Relaxed structures from a DFT study of B at the Σ3 (111)[1-10] symmetric tilt grain boundary in bcc W

They can include metastable forms and reference structures, such as a clean host or a free molecule. Learned potentials proposed many of the starting structures, and made any amorphous part.

A bicrystal and its third vector (BW120), relaxed in r2SCAN:
121
Lattice="8.9633 0 -0.0001 4.4816 7.7624 0 -0.0003 0 28.2241" pbc="T T T"
W 6.721 3.879 0
W 11.201 3.879 0
W 4.48 7.76 0
W 8.961 7.758 0
W 4.48 2.585 1.244
W 8.962 2.586 1.244
W 6.721 6.467 1.244
W 11.201 6.467 1.244
W 2.239 1.292 2.005
W 6.72 1.292 2.005
W 4.48 5.173 2.004
W 8.961 5.173 2.005
W 6.721 3.879 2.901
W 11.202 3.879 2.9
W 4.48 7.76 2.899
W 8.962 7.761 2.901
W 4.48 2.586 3.862
W 8.962 2.586 3.864
W 6.721 6.466 3.865
W 11.202 6.466 3.865
W 2.238 1.291 4.747
W 6.722 1.291 4.746
W 4.48 5.175 4.746
W 8.962 5.174 4.75
W 6.722 3.879 5.661
W 11.202 3.879 5.661
W 4.48 7.761 5.663
W 8.962 7.761 5.661
W 4.48 2.587 6.589
W 8.962 2.587 6.592
W 6.72 6.466 6.592
W 11.204 6.466 6.592
W 2.238 1.291 7.501
W 6.722 1.291 7.501
W 4.48 5.175 7.497
W 8.962 5.174 7.5
W 8.962 0.002 8.428
W 6.723 3.879 8.425
W 11.201 3.879 8.425
W 8.962 7.759 8.425
W 4.48 2.585 9.317
W 8.962 2.587 9.341
W 6.72 6.466 9.342
W 11.203 6.466 9.342
W 2.245 1.288 10.226
W 6.716 1.288 10.226
W 4.48 5.176 10.216
W 8.962 5.177 10.233
W 8.962 0.005 11.191
W 6.732 3.884 11.183
W 11.192 3.884 11.183
W 8.962 7.747 11.189
W 4.48 2.597 12.038
W 8.962 2.584 12.097
W 6.726 6.465 12.106
W 11.198 6.465 12.106
W 4.48 5.226 12.838
W 2.235 1.272 12.862
W 6.726 1.272 12.862
W 8.962 5.164 12.863
W 8.962 0.011 14.112
B 4.48 3.285 14.112
W 2.272 3.836 14.112
W 6.688 3.836 14.112
W 8.962 7.758 14.112
W 2.234 1.272 15.362
W 6.725 1.272 15.362
W 4.48 5.226 15.386
W 8.961 5.164 15.361
W 8.961 2.584 16.127
W 6.725 6.465 16.118
W 11.197 6.465 16.118
W 4.48 2.597 16.186
W 8.961 0.005 17.033
W 6.731 3.884 17.041
W 11.191 3.884 17.041
W 8.961 7.747 17.035
W 2.244 1.288 17.997
W 6.715 1.289 17.997
W 4.48 5.176 18.008
W 8.961 5.177 17.991
W 4.479 2.585 18.907
W 8.961 2.587 18.883
W 6.72 6.466 18.882
W 11.202 6.466 18.882
W 8.961 0.002 19.795
W 6.722 3.879 19.799
W 11.2 3.879 19.799
W 8.961 7.759 19.799
W 2.237 1.291 20.723
W 6.721 1.291 20.723
W 4.479 5.175 20.727
W 8.961 5.174 20.724
W 4.479 2.587 21.635
W 8.961 2.587 21.632
W 6.719 6.466 21.631
W 11.203 6.466 21.631
W 6.721 3.879 22.563
W 11.201 3.879 22.563
W 8.961 7.761 22.563
W 13.442 7.761 22.56
W 2.237 1.291 23.477
W 6.721 1.291 23.477
W 4.479 5.175 23.478
W 8.961 5.174 23.474
W 4.479 2.586 24.362
W 8.961 2.586 24.36
W 6.72 6.467 24.359
W 11.201 6.466 24.359
W 6.72 3.879 25.323
W 11.201 3.879 25.323
W 8.961 7.761 25.323
W 13.442 7.76 25.325
W 2.238 1.292 26.219
W 6.719 1.292 26.219
W 4.479 5.173 26.22
W 8.96 5.173 26.218
W 4.479 2.585 26.98
W 8.961 2.586 26.98
W 6.72 6.467 26.98
W 11.2 6.467 26.98

A bicrystal and its third vector (W120), relaxed in r2SCAN:
120
Lattice="8.9633 0 0 4.4816 7.7624 0 0 0 28.1761" pbc="T T T"
W 0 0 0
W 4.482 0 0
W 2.241 3.881 0
W 6.722 3.881 0
W 4.482 2.587 1.244
W 8.963 2.587 1.244
W 6.722 6.469 1.244
W 11.204 6.469 1.244
W 2.241 1.294 2.003
W 6.722 1.294 2.003
W 4.482 5.175 2.003
W 8.963 5.175 2.003
W 0 0 2.902
W 4.482 0 2.902
W 2.241 3.881 2.902
W 6.722 3.881 2.902
W 4.482 2.587 3.864
W 8.963 2.587 3.864
W 6.722 6.469 3.864
W 11.204 6.469 3.864
W 2.241 1.294 4.749
W 6.722 1.294 4.749
W 4.482 5.175 4.749
W 8.963 5.175 4.749
W 0 0 5.661
W 4.482 0 5.661
W 2.241 3.881 5.661
W 6.722 3.881 5.661
W 4.482 2.587 6.592
W 8.963 2.587 6.592
W 6.722 6.469 6.592
W 11.204 6.469 6.592
W 2.241 1.294 7.496
W 6.722 1.294 7.496
W 4.482 5.175 7.496
W 8.963 5.175 7.496
W 0 0 8.427
W 4.482 0 8.427
W 2.241 3.881 8.427
W 6.722 3.881 8.427
W 4.482 2.587 9.339
W 8.963 2.587 9.339
W 6.722 6.469 9.339
W 11.204 6.469 9.339
W 2.241 1.294 10.224
W 6.722 1.294 10.224
W 4.482 5.175 10.224
W 8.963 5.175 10.224
W 0 0 11.187
W 4.482 0 11.187
W 2.241 3.881 11.187
W 6.722 3.881 11.187
W 4.482 2.587 12.085
W 8.963 2.587 12.085
W 6.722 6.469 12.085
W 11.204 6.469 12.085
W 2.241 1.294 12.844
W 6.722 1.294 12.844
W 4.482 5.175 12.844
W 8.963 5.175 12.844
W 0 0 14.088
W 4.482 0 14.088
W 2.241 3.881 14.088
W 6.722 3.881 14.088
W 2.241 1.294 15.332
W 6.722 1.294 15.332
W 4.482 5.175 15.332
W 8.963 5.175 15.332
W 4.482 2.587 16.091
W 8.963 2.587 16.091
W 6.722 6.469 16.091
W 11.204 6.469 16.091
W 0 0 16.99
W 4.482 0 16.99
W 2.241 3.881 16.99
W 6.722 3.881 16.99
W 2.241 1.294 17.952
W 6.722 1.294 17.952
W 4.482 5.175 17.952
W 8.963 5.175 17.952
W 4.482 2.587 18.837
W 8.963 2.587 18.837
W 6.722 6.469 18.837
W 11.204 6.469 18.837
W 0 0 19.749
W 4.482 0 19.749
W 2.241 3.881 19.749
W 6.722 3.881 19.749
W 2.241 1.294 20.68
W 6.722 1.294 20.68
W 4.482 5.175 20.68
W 8.963 5.175 20.68
W 4.482 2.587 21.584
W 8.963 2.587 21.584
W 6.722 6.469 21.584
W 11.204 6.469 21.584
W 0 0 22.515
W 4.482 0 22.515
W 2.241 3.881 22.515
W 6.722 3.881 22.515
W 2.241 1.294 23.427
W 6.722 1.294 23.427
W 4.482 5.175 23.427
W 8.963 5.175 23.427
W 4.482 2.587 24.312
W 8.963 2.587 24.312
W 6.722 6.469 24.312
W 11.204 6.469 24.312
W 0 0 25.275
W 4.482 0 25.275
W 2.241 3.881 25.275
W 6.722 3.881 25.275
W 2.241 1.294 26.173
W 6.722 1.294 26.173
W 4.482 5.175 26.173
W 8.963 5.175 26.173
W 4.482 2.587 26.932
W 8.963 2.587 26.932
W 6.722 6.469 26.932
W 11.204 6.469 26.932

A bicrystal and its third vector (BW60), relaxed in r2SCAN:
61
Lattice="4.4816 0 -0.0004 0 7.7624 0 -0.0027 0 28.2548" pbc="T T T"
W 2.241 3.882 0
W 0 7.761 0
W 4.479 2.589 1.245
W 2.238 6.469 1.245
W 2.238 1.295 2.001
W 4.479 5.176 2.003
W 4.479 0.001 2.897
W 2.238 3.882 2.899
W 4.479 2.588 3.86
W 2.238 6.47 3.863
W 2.238 1.293 4.743
W 4.479 5.178 4.745
W 4.479 0.001 5.662
W 2.238 3.881 5.66
W 4.479 2.589 6.587
W 2.238 6.468 6.592
W 2.238 1.293 7.502
W 4.479 5.176 7.499
W 4.479 0.002 8.424
W 2.238 3.88 8.42
W 4.479 2.586 9.321
W 2.238 6.469 9.343
W 2.238 1.291 10.224
W 4.479 5.178 10.218
W 2.238 3.893 11.179
W 4.479 7.754 11.191
W 4.479 2.599 12.058
W 2.238 6.466 12.113
W 2.238 1.247 12.872
W 4.479 5.227 12.852
W 4.479 0.004 14.128
B 4.479 3.306 14.128
W 2.238 3.784 14.127
W 2.238 1.247 15.384
W 4.479 5.227 15.403
W 2.238 6.466 16.143
W 4.479 2.599 16.198
W 2.238 3.892 17.076
W 4.479 7.754 17.064
W 2.238 1.291 18.031
W 4.479 5.178 18.038
W 4.479 2.586 18.935
W 2.238 6.468 18.913
W 4.479 0.002 19.831
W 2.238 3.88 19.836
W 2.238 1.293 20.754
W 4.479 5.176 20.757
W 4.479 2.589 21.668
W 2.238 6.468 21.665
W 4.479 0.001 22.592
W 2.238 3.881 22.596
W 2.238 1.292 23.512
W 4.479 5.177 23.511
W 4.479 2.588 24.396
W 2.238 6.469 24.393
W 4.479 0 25.358
W 2.238 3.882 25.357
W 2.238 1.295 26.255
W 4.478 5.176 26.253
W 4.479 2.589 27.011
W 2.238 6.469 27.012

A bicrystal and its third vector (W60), relaxed in r2SCAN:
60
Lattice="4.4816 0 0 0 7.7624 0 0 0 28.1799" pbc="T T T"
W 0 0 0
W 2.241 3.881 0
W 0 2.587 1.244
W 2.241 6.469 1.244
W 2.241 1.294 2.004
W 0 5.175 2.004
W 0 0 2.902
W 2.241 3.881 2.902
W 0 2.587 3.865
W 2.241 6.469 3.865
W 2.241 1.294 4.751
W 0 5.175 4.751
W 0 0 5.662
W 2.241 3.881 5.662
W 0 2.587 6.593
W 2.241 6.469 6.593
W 2.241 1.294 7.497
W 0 5.175 7.497
W 0 0 8.428
W 2.241 3.881 8.428
W 0 2.587 9.339
W 2.241 6.469 9.339
W 2.241 1.294 10.225
W 0 5.175 10.225
W 0 0 11.188
W 2.241 3.881 11.188
W 0 2.587 12.086
W 2.241 6.469 12.086
W 2.241 1.294 12.845
W 0 5.175 12.845
W 0 0 14.09
W 2.241 3.881 14.09
W 2.241 1.294 15.334
W 0 5.175 15.334
W 0 2.587 16.094
W 2.241 6.469 16.094
W 0 0 16.992
W 2.241 3.881 16.992
W 2.241 1.294 17.955
W 0 5.175 17.955
W 0 2.587 18.841
W 2.241 6.469 18.841
W 0 0 19.752
W 2.241 3.881 19.752
W 2.241 1.294 20.683
W 0 5.175 20.683
W 0 2.587 21.587
W 2.241 6.469 21.587
W 0 0 22.518
W 2.241 3.881 22.518
W 2.241 1.294 23.429
W 0 5.175 23.429
W 0 2.587 24.315
W 2.241 6.469 24.315
W 0 0 25.278
W 2.241 3.881 25.278
W 2.241 1.294 26.176
W 0 5.175 26.176
W 0 2.587 26.935
W 2.241 6.469 26.935

A bicrystal and its third vector (BW30), relaxed in r2SCAN:
31
Lattice="4.4816 0 -0.001 2.2408 3.8812 0.0002 -0.0064 0.005 28.3295" pbc="T T T"
W 4.48 0.001 0
W 4.473 2.595 1.244
W 2.232 1.301 1.998
W 4.472 0.007 2.894
W 4.473 2.595 3.856
W 2.231 1.301 4.738
W 4.472 0.007 5.658
W 4.472 2.595 6.587
W 2.231 1.3 7.501
W 4.472 0.006 8.415
W 4.472 2.59 9.325
W 2.231 1.298 10.218
W 4.472 0.005 11.183
W 4.473 2.598 12.088
W 2.232 1.307 12.873
B 4.473 3.303 14.166
W 2.232 3.79 14.166
W 2.233 1.307 15.459
W 4.474 2.598 16.243
W 4.474 0.004 17.146
W 2.234 1.297 18.114
W 4.475 2.589 19.007
W 4.475 0.005 19.915
W 2.234 1.299 20.83
W 4.475 2.594 21.745
W 4.475 0.005 22.671
W 2.234 1.3 23.593
W 4.474 2.594 24.475
W 4.474 0.007 25.435
W 2.232 1.302 26.334
W 4.473 2.595 27.087

A bicrystal and its third vector (W30), relaxed in r2SCAN:
{"group": "P6_3/mmc", "cell": {"a": 4.482, "c": 28.178}, "sites": [["W", "2b", 0, 0, 0.25], ["W", "4e", 0, 0, 0.0491], ["W", "4e", 0, 0, 0.147], ["W", "4f", "1/3", "2/3", 0.0814], ["W", "4f", "1/3", "2/3", 0.1789], ["W", "4f", "1/3", "2/3", 0.516], ["W", "4f", "1/3", "2/3", 0.6129], ["W", "4f", "1/3", "2/3", 0.7058]]}
